Relaxed structures from a DFT study of CH3C(O)CHC(CH2)O adsorbed on Si-terminated CoSi2(111)

They can include metastable forms and reference structures, such as a clean host or a free molecule. Learned potentials proposed many of the starting structures, and made any amorphous part.

A slab (C5Co36H6O2Si72), relaxed in rev-vdW-DF2 with the first 54 atoms held:
121
Lattice="11.3475 0 0 -5.6737 9.8272 0 0 0 30" pbc="T T F"
Si 0 2.184 6
Si 3.783 2.184 6
Si 7.565 2.184 6
Si -1.891 5.46 6
Si 1.891 5.46 6
Si 5.674 5.46 6
Si -3.782 8.735 6
Si 0 8.735 6
Si 3.783 8.735 6
Co 1.891 1.092 6.772
Co 5.674 1.092 6.772
Co 9.456 1.092 6.772
Co 0 4.368 6.772
Co 3.783 4.368 6.772
Co 7.565 4.368 6.772
Co -1.891 7.643 6.772
Co 1.891 7.643 6.772
Co 5.674 7.643 6.772
Si 0 0 7.544
Si 3.783 0 7.544
Si 7.565 0 7.544
Si -1.891 3.276 7.544
Si 1.891 3.276 7.544
Si 5.674 3.276 7.544
Si -3.783 6.552 7.544
Si 0 6.552 7.544
Si 3.783 6.552 7.544
Si 1.891 1.092 9.088
Si 5.674 1.092 9.088
Si 9.456 1.092 9.088
Si 0 4.368 9.088
Si 3.783 4.368 9.088
Si 7.565 4.368 9.088
Si -1.891 7.643 9.088
Si 1.891 7.643 9.088
Si 5.674 7.643 9.088
Co 0 0 9.861
Co 3.783 0 9.861
Co 7.565 0 9.861
Co -1.891 3.276 9.861
Co 1.891 3.276 9.861
Co 5.674 3.276 9.861
Co -3.783 6.552 9.861
Co 0 6.552 9.861
Co 3.783 6.552 9.861
Si 0 2.184 10.633
Si 3.783 2.184 10.633
Si 7.565 2.184 10.633
Si -1.891 5.46 10.633
Si 1.891 5.46 10.633
Si 5.674 5.46 10.633
Si -3.782 8.735 10.633
Si 0 8.735 10.633
Si 3.783 8.735 10.633
Si -1.864 3.254 12.182
Si 1.917 3.256 12.194
Si 5.71 3.257 12.191
Si -3.757 6.535 12.191
Si 0.036 6.535 12.191
Si 3.819 6.534 12.197
Si -5.649 9.809 12.187
Si -1.861 9.817 12.189
Si 1.932 9.814 12.198
Co 0.015 2.167 12.946
Co 3.813 2.178 12.935
Co 7.595 2.174 12.942
Co -1.865 5.444 12.929
Co 1.926 5.444 12.941
Co 5.706 5.436 12.94
Co -3.758 8.725 12.937
Co 0.029 8.726 12.934
Co 3.814 8.719 12.954
Si 1.906 1.087 13.692
Si 5.702 1.088 13.713
Si 9.474 1.075 13.736
Si 0.019 4.355 13.695
Si 3.811 4.36 13.725
Si 7.598 4.354 13.73
Si -1.868 7.638 13.688
Si 1.919 7.633 13.712
Si 5.701 7.629 13.706
Si 3.811 2.174 15.246
Si -1.862 5.486 15.212
Si 0.024 8.719 15.241
Si 0.017 2.16 15.269
Si 7.582 2.189 15.256
Si 1.916 5.429 15.258
Si 5.735 5.425 15.257
Si -3.744 8.716 15.255
Si 3.832 8.753 15.284
Co 1.93 1.079 15.977
Co 5.687 1.089 16.018
Co 9.441 1.077 16.023
Co -0.011 4.343 15.996
Co 3.821 4.354 16.038
Co -1.857 7.644 15.995
Co 1.94 7.615 16.019
Co 5.713 7.609 15.999
Co 7.654 4.33 16.067
Si 1.835 9.769 16.633
Si 1.897 3.266 16.663
Si 5.712 3.275 16.695
Si -3.746 6.538 16.681
Si 0.026 6.543 16.655
Si 3.822 6.529 16.677
Si -5.601 9.776 16.725
Si -1.873 9.824 16.695
Si -1.849 3.751 17.21
O 9.584 2.055 17.847
C 10.893 0.266 18.631
C -0.837 1.662 18.737
H 4.339 9.431 18.697
O -1.609 4.417 18.846
H -5.352 9.792 19.346
C -0.293 2.598 19.621
C -0.743 3.917 19.693
H 0.37 5.64 20.192
H 0.445 2.253 20.343
C -0.242 4.881 20.711
H -1.084 5.415 21.173
H 0.365 4.393 21.482

A slab (C5Co36H6O2Si72), relaxed in rev-vdW-DF2 with the first 54 atoms held:
121
Lattice="11.3475 0 0 -5.6737 9.8272 0 0 0 30" pbc="T T F"
Si 0 2.184 6
Si 3.783 2.184 6
Si 7.565 2.184 6
Si -1.891 5.46 6
Si 1.891 5.46 6
Si 5.674 5.46 6
Si -3.782 8.735 6
Si 0 8.735 6
Si 3.783 8.735 6
Co 1.891 1.092 6.772
Co 5.674 1.092 6.772
Co 9.456 1.092 6.772
Co 0 4.368 6.772
Co 3.783 4.368 6.772
Co 7.565 4.368 6.772
Co -1.891 7.643 6.772
Co 1.891 7.643 6.772
Co 5.674 7.643 6.772
Si 0 0 7.544
Si 3.783 0 7.544
Si 7.565 0 7.544
Si -1.891 3.276 7.544
Si 1.891 3.276 7.544
Si 5.674 3.276 7.544
Si -3.783 6.552 7.544
Si 0 6.552 7.544
Si 3.783 6.552 7.544
Si 1.891 1.092 9.088
Si 5.674 1.092 9.088
Si 9.456 1.092 9.088
Si 0 4.368 9.088
Si 3.783 4.368 9.088
Si 7.565 4.368 9.088
Si -1.891 7.643 9.088
Si 1.891 7.643 9.088
Si 5.674 7.643 9.088
Co 0 0 9.861
Co 3.783 0 9.861
Co 7.565 0 9.861
Co -1.891 3.276 9.861
Co 1.891 3.276 9.861
Co 5.674 3.276 9.861
Co -3.783 6.552 9.861
Co 0 6.552 9.861
Co 3.783 6.552 9.861
Si 0 2.184 10.633
Si 3.783 2.184 10.633
Si 7.565 2.184 10.633
Si -1.891 5.46 10.633
Si 1.891 5.46 10.633
Si 5.674 5.46 10.633
Si -3.782 8.735 10.633
Si 0 8.735 10.633
Si 3.783 8.735 10.633
Si -1.858 3.263 12.188
Si 1.926 3.261 12.187
Si 5.696 3.261 12.2
Si -3.754 6.532 12.192
Si 0.038 6.533 12.192
Si 3.816 6.53 12.183
Si -5.637 9.811 12.191
Si -1.868 9.809 12.198
Si 1.919 9.81 12.191
Co 0.03 2.173 12.939
Co 7.592 2.172 12.932
Co 1.932 5.446 12.948
Co 5.7 5.448 12.939
Co -1.863 5.451 12.933
Co -3.759 8.71 12.94
Co 0.022 8.72 12.943
Co 3.814 8.72 12.93
Co 3.807 2.168 12.952
Si 1.911 1.077 13.705
Si 5.692 1.082 13.712
Si 9.479 1.087 13.691
Si 0.034 4.362 13.696
Si 3.81 4.35 13.734
Si 7.586 4.363 13.709
Si -1.872 7.635 13.723
Si 1.919 7.632 13.697
Si 5.689 7.629 13.73
Si 7.593 2.168 15.239
Si -1.866 5.447 15.246
Si 3.802 8.762 15.214
Si 0.012 2.163 15.258
Si 3.787 2.201 15.283
Si 1.924 5.437 15.269
Si 5.706 5.464 15.254
Si -3.79 8.699 15.256
Si 0.031 8.705 15.26
Co 1.903 1.057 16.001
Co 5.676 1.063 16.016
Co 9.47 1.092 15.999
Co 0.014 4.351 15.982
Co 3.84 4.353 16.022
Co 7.602 4.366 16.011
Co -1.877 7.628 16.035
Co 1.953 7.615 15.999
Co 5.636 7.607 16.068
Si 5.77 3.222 16.624
Si 1.858 3.221 16.73
Si -1.868 3.272 16.697
Si 0.034 6.54 16.669
Si -3.778 6.552 16.691
Si -5.668 9.816 16.681
Si -1.89 9.803 16.676
Si 1.906 9.815 16.658
Si 3.791 7.023 17.213
O 3.703 5.325 17.847
C 2.399 3.534 18.633
H 3.281 2.873 18.692
C 2.783 4.93 18.741
O 3.553 7.687 18.85
H 1.629 3.23 19.352
C 2.246 5.863 19.631
C 2.695 7.183 19.703
H 1.595 8.912 20.216
H 1.513 5.517 20.358
C 2.202 8.144 20.728
H 3.051 8.669 21.19
H 1.595 7.656 21.498

A slab (C5Co36H6O2Si72), relaxed in rev-vdW-DF2 with the first 54 atoms held:
121
Lattice="11.3475 0 0 -5.6737 9.8272 0 0 0 30" pbc="T T F"
Si 0 2.184 6
Si 3.783 2.184 6
Si 7.565 2.184 6
Si -1.891 5.46 6
Si 1.891 5.46 6
Si 5.674 5.46 6
Si -3.782 8.735 6
Si 0 8.735 6
Si 3.783 8.735 6
Co 1.891 1.092 6.772
Co 5.674 1.092 6.772
Co 9.456 1.092 6.772
Co 0 4.368 6.772
Co 3.783 4.368 6.772
Co 7.565 4.368 6.772
Co -1.891 7.643 6.772
Co 1.891 7.643 6.772
Co 5.674 7.643 6.772
Si 0 0 7.544
Si 3.783 0 7.544
Si 7.565 0 7.544
Si -1.891 3.276 7.544
Si 1.891 3.276 7.544
Si 5.674 3.276 7.544
Si -3.783 6.552 7.544
Si 0 6.552 7.544
Si 3.783 6.552 7.544
Si 1.891 1.092 9.088
Si 5.674 1.092 9.088
Si 9.456 1.092 9.088
Si 0 4.368 9.088
Si 3.783 4.368 9.088
Si 7.565 4.368 9.088
Si -1.891 7.643 9.088
Si 1.891 7.643 9.088
Si 5.674 7.643 9.088
Co 0 0 9.861
Co 3.783 0 9.861
Co 7.565 0 9.861
Co -1.891 3.276 9.861
Co 1.891 3.276 9.861
Co 5.674 3.276 9.861
Co -3.783 6.552 9.861
Co 0 6.552 9.861
Co 3.783 6.552 9.861
Si 0 2.184 10.633
Si 3.783 2.184 10.633
Si 7.565 2.184 10.633
Si -1.891 5.46 10.633
Si 1.891 5.46 10.633
Si 5.674 5.46 10.633
Si -3.782 8.735 10.633
Si 0 8.735 10.633
Si 3.783 8.735 10.633
Si -1.868 3.246 12.184
Si 1.896 3.247 12.197
Si 5.71 3.238 12.191
Si -3.766 6.532 12.181
Si 0.024 6.534 12.185
Si 3.797 6.568 12.191
Si -5.653 9.818 12.181
Si -1.865 9.815 12.187
Si 1.917 9.812 12.187
Co 3.804 2.168 12.937
Co -1.873 5.443 12.928
Co 1.916 5.447 12.931
Co 5.678 5.436 12.909
Co -3.757 8.721 12.927
Co 0.02 8.719 12.931
Co 7.606 2.146 12.973
Co -0.004 2.151 12.993
Co 3.801 8.765 12.987
Si 5.692 7.631 13.647
Si 1.903 1.073 13.691
Si 5.693 1.075 13.709
Si 3.791 4.35 13.698
Si 0.01 4.355 13.672
Si 7.579 4.353 13.652
Si -1.872 7.629 13.688
Si 1.908 7.638 13.696
Si 9.475 1.097 13.843
Si 5.65 5.421 15.212
Si -1.889 5.453 15.243
Si 1.916 5.47 15.243
Si -3.746 8.698 15.232
Si -0.014 8.709 15.231
Si -0.012 2.159 15.342
Si 3.802 2.163 15.25
Si 7.591 2.166 15.295
Si 3.807 8.767 15.312
Co 0.022 4.375 15.938
Co 7.533 4.36 15.917
Co 5.684 7.592 15.907
Co 1.906 1.058 15.973
Co 5.694 1.064 16.014
Co 3.775 4.345 16.011
Co -1.882 7.623 15.999
Co 1.906 7.663 15.992
Co 9.489 1.142 16.332
Si 7.554 6.526 16.633
Si 1.881 3.256 16.659
Si 5.671 3.266 16.666
Si -1.929 3.426 16.741
Si 3.788 6.539 16.653
Si 0.021 6.551 16.652
Si -5.576 9.704 16.702
Si -1.882 9.812 16.679
Si 1.873 9.813 16.67
C 8.819 0.708 18.308
C 10.257 0.981 18.404
O -1.964 3.739 18.437
O 5.433 9.697 18.373
H 2.951 9.526 18.714
H 8.183 1.477 18.761
C -0.496 2.061 19.168
C -0.95 3.338 19.234
H 0.029 5.21 19.469
H 0.393 1.78 19.734
C -0.385 4.405 20.102
H -1.184 4.856 20.71
H 0.402 4.018 20.76

A slab (C5Co36H6O2Si72), relaxed in rev-vdW-DF2 with the first 54 atoms held:
121
Lattice="11.3475 0 0 -5.6737 9.8272 0 0 0 30" pbc="T T F"
Si 0 2.184 6
Si 3.783 2.184 6
Si 7.565 2.184 6
Si -1.891 5.46 6
Si 1.891 5.46 6
Si 5.674 5.46 6
Si -3.782 8.735 6
Si 0 8.735 6
Si 3.783 8.735 6
Co 1.891 1.092 6.772
Co 5.674 1.092 6.772
Co 9.456 1.092 6.772
Co 0 4.368 6.772
Co 3.783 4.368 6.772
Co 7.565 4.368 6.772
Co -1.891 7.643 6.772
Co 1.891 7.643 6.772
Co 5.674 7.643 6.772
Si 0 0 7.544
Si 3.783 0 7.544
Si 7.565 0 7.544
Si -1.891 3.276 7.544
Si 1.891 3.276 7.544
Si 5.674 3.276 7.544
Si -3.783 6.552 7.544
Si 0 6.552 7.544
Si 3.783 6.552 7.544
Si 1.891 1.092 9.088
Si 5.674 1.092 9.088
Si 9.456 1.092 9.088
Si 0 4.368 9.088
Si 3.783 4.368 9.088
Si 7.565 4.368 9.088
Si -1.891 7.643 9.088
Si 1.891 7.643 9.088
Si 5.674 7.643 9.088
Co 0 0 9.861
Co 3.783 0 9.861
Co 7.565 0 9.861
Co -1.891 3.276 9.861
Co 1.891 3.276 9.861
Co 5.674 3.276 9.861
Co -3.783 6.552 9.861
Co 0 6.552 9.861
Co 3.783 6.552 9.861
Si 0 2.184 10.633
Si 3.783 2.184 10.633
Si 7.565 2.184 10.633
Si -1.891 5.46 10.633
Si 1.891 5.46 10.633
Si 5.674 5.46 10.633
Si -3.782 8.735 10.633
Si 0 8.735 10.633
Si 3.783 8.735 10.633
Si -1.867 3.247 12.184
Si 1.897 3.247 12.197
Si 5.712 3.238 12.192
Si -3.765 6.532 12.181
Si 0.026 6.535 12.185
Si 3.799 6.569 12.191
Si -5.652 9.818 12.181
Si -1.864 9.816 12.187
Si 1.918 9.812 12.187
Co 3.805 2.169 12.937
Co -1.872 5.444 12.928
Co 1.917 5.447 12.931
Co 5.679 5.436 12.909
Co -3.756 8.721 12.927
Co 0.021 8.72 12.931
Co 7.608 2.147 12.973
Co -0.002 2.152 12.993
Co 3.802 8.766 12.988
Si 5.693 7.631 13.647
Si 1.904 1.073 13.691
Si 5.694 1.075 13.71
Si 0.012 4.356 13.671
Si 3.792 4.35 13.698
Si 7.58 4.353 13.653
Si -1.871 7.629 13.688
Si 1.909 7.638 13.697
Si 9.477 1.097 13.843
Si 5.652 5.421 15.212
Si -1.887 5.454 15.243
Si 1.918 5.471 15.243
Si -3.744 8.699 15.232
Si -0.011 8.71 15.232
Si -0.01 2.16 15.341
Si 3.805 2.164 15.25
Si 7.593 2.167 15.295
Si 3.809 8.768 15.312
Co 0.025 4.377 15.938
Co 7.536 4.36 15.918
Co 5.687 7.592 15.907
Co 1.908 1.059 15.973
Co 5.696 1.065 16.015
Co 3.777 4.346 16.011
Co -1.88 7.624 15.999
Co 1.908 7.665 15.993
Co 9.492 1.143 16.332
Si 7.557 6.527 16.634
Si 1.883 3.257 16.658
Si 5.673 3.267 16.667
Si -1.926 3.428 16.742
Si 3.791 6.54 16.653
Si 0.023 6.552 16.652
Si -5.574 9.704 16.702
Si -1.88 9.813 16.679
Si 1.876 9.815 16.672
C 8.826 0.712 18.311
C 10.265 0.981 18.407
O -1.955 3.74 18.439
O 5.437 9.696 18.373
H 2.955 9.531 18.716
H 8.19 1.482 18.764
C -0.484 2.062 19.165
C -0.936 3.339 19.231
H 0.057 5.206 19.453
H 0.408 1.782 19.727
C -0.361 4.408 20.091
H 0.427 4.019 20.747
H -1.154 4.868 20.701

A slab (C5Co36H6O2Si72), relaxed in rev-vdW-DF2 with the first 54 atoms held:
121
Lattice="11.3475 0 0 -5.6737 9.8272 0 0 0 30" pbc="T T F"
Si 0 2.184 6
Si 3.783 2.184 6
Si 7.565 2.184 6
Si -1.891 5.46 6
Si 1.891 5.46 6
Si 5.674 5.46 6
Si -3.782 8.735 6
Si 0 8.735 6
Si 3.783 8.735 6
Co 1.891 1.092 6.772
Co 5.674 1.092 6.772
Co 9.456 1.092 6.772
Co 0 4.368 6.772
Co 3.783 4.368 6.772
Co 7.565 4.368 6.772
Co -1.891 7.643 6.772
Co 1.891 7.643 6.772
Co 5.674 7.643 6.772
Si 0 0 7.544
Si 3.783 0 7.544
Si 7.565 0 7.544
Si -1.891 3.276 7.544
Si 1.891 3.276 7.544
Si 5.674 3.276 7.544
Si -3.783 6.552 7.544
Si 0 6.552 7.544
Si 3.783 6.552 7.544
Si 1.891 1.092 9.088
Si 5.674 1.092 9.088
Si 9.456 1.092 9.088
Si 0 4.368 9.088
Si 3.783 4.368 9.088
Si 7.565 4.368 9.088
Si -1.891 7.643 9.088
Si 1.891 7.643 9.088
Si 5.674 7.643 9.088
Co 0 0 9.861
Co 3.783 0 9.861
Co 7.565 0 9.861
Co -1.891 3.276 9.861
Co 1.891 3.276 9.861
Co 5.674 3.276 9.861
Co -3.783 6.552 9.861
Co 0 6.552 9.861
Co 3.783 6.552 9.861
Si 0 2.184 10.633
Si 3.783 2.184 10.633
Si 7.565 2.184 10.633
Si -1.891 5.46 10.633
Si 1.891 5.46 10.633
Si 5.674 5.46 10.633
Si -3.782 8.735 10.633
Si 0 8.735 10.633
Si 3.783 8.735 10.633
Si 7.581 0.016 12.191
Si -1.869 3.266 12.181
Si 1.918 3.264 12.187
Si 5.7 3.26 12.187
Si -3.758 6.522 12.184
Si 0.006 6.522 12.197
Si 3.821 6.513 12.192
Si -5.656 9.807 12.181
Si -1.866 9.81 12.185
Co 0.027 2.169 12.927
Co 3.803 2.168 12.931
Co 1.915 5.444 12.937
Co -3.763 8.719 12.928
Co 0.026 8.722 12.931
Co 3.788 8.711 12.909
Co 7.585 2.214 12.987
Co -1.893 5.427 12.993
Co 5.717 5.422 12.973
Si 9.475 1.079 13.647
Si 1.912 1.077 13.688
Si 5.692 1.086 13.697
Si 0.013 4.348 13.691
Si 3.803 4.35 13.709
Si -1.88 7.631 13.672
Si 1.901 7.625 13.698
Si 5.689 7.628 13.653
Si 7.586 4.372 13.843
Si 0.038 2.146 15.233
Si 3.771 2.157 15.231
Si -3.778 8.728 15.243
Si 0.027 8.745 15.243
Si 3.761 8.696 15.212
Si 7.592 2.215 15.312
Si -1.901 5.435 15.341
Si 1.913 5.439 15.25
Si 5.702 5.441 15.296
Co 9.469 1.04 15.907
Co 5.645 7.635 15.918
Co -1.867 7.651 15.938
Co 1.903 1.071 15.999
Co 5.691 1.111 15.992
Co 0.017 4.333 15.973
Co 3.805 4.339 16.015
Co 1.886 7.62 16.011
Co 7.601 4.416 16.332
Si 5.666 9.801 16.634
Si -1.791 3.151 16.702
Si 1.903 3.26 16.679
Si 5.658 3.261 16.67
Si -0.008 6.531 16.659
Si 3.782 6.542 16.667
Si -3.817 6.701 16.742
Si -1.869 9.826 16.652
Si 1.899 9.814 16.653
C 6.933 3.982 18.309
O 9.22 3.144 18.373
C 8.371 4.254 18.408
O -3.852 7.011 18.44
H 6.738 2.972 18.712
H 6.296 4.75 18.763
C -2.383 5.335 19.171
C -2.838 6.611 19.237
H -1.846 8.477 19.467
H -1.493 5.055 19.735
C -2.269 7.679 20.102
H -3.068 8.139 20.704
H -1.487 7.289 20.765
